Relaxed structures: bilayer CoPtTe4

The layers stand free in vacuum.

One layer alone (CoPtTe4), relaxed in r2SCAN+rVV10:
6
Lattice="3.8423 0 0 0 6.72 0 0 0 22.68" pbc="T T F"
Te 0 2.179 12.684
Te 1.921 5.74 12.713
Co 0 0.055 14.085
Pt 1.921 3.415 14.086
Te 1.921 1.089 15.461
Te 0 4.653 15.489
